Relaxed crystal structures

SnHPO3 (Cc), relaxed in r2SCAN:
{"group": "Cc", "cell": {"a": 7.147, "b": 12.415, "c": 4.702, "beta": 120.3}, "sites": [["Sn", "4a", 0, 0.1349, 0], ["H", "4a", 0.0281, 0.4388, 0.5185], ["P", "4a", 0.3823, 0.1395, 0.8104], ["O", "4a", 0.021, 0.2815, 0.2488], ["O", "4a", 0.2137, 0.0796, 0.5026], ["O", "4a", 0.2817, 0.1932, -0.0032]]}
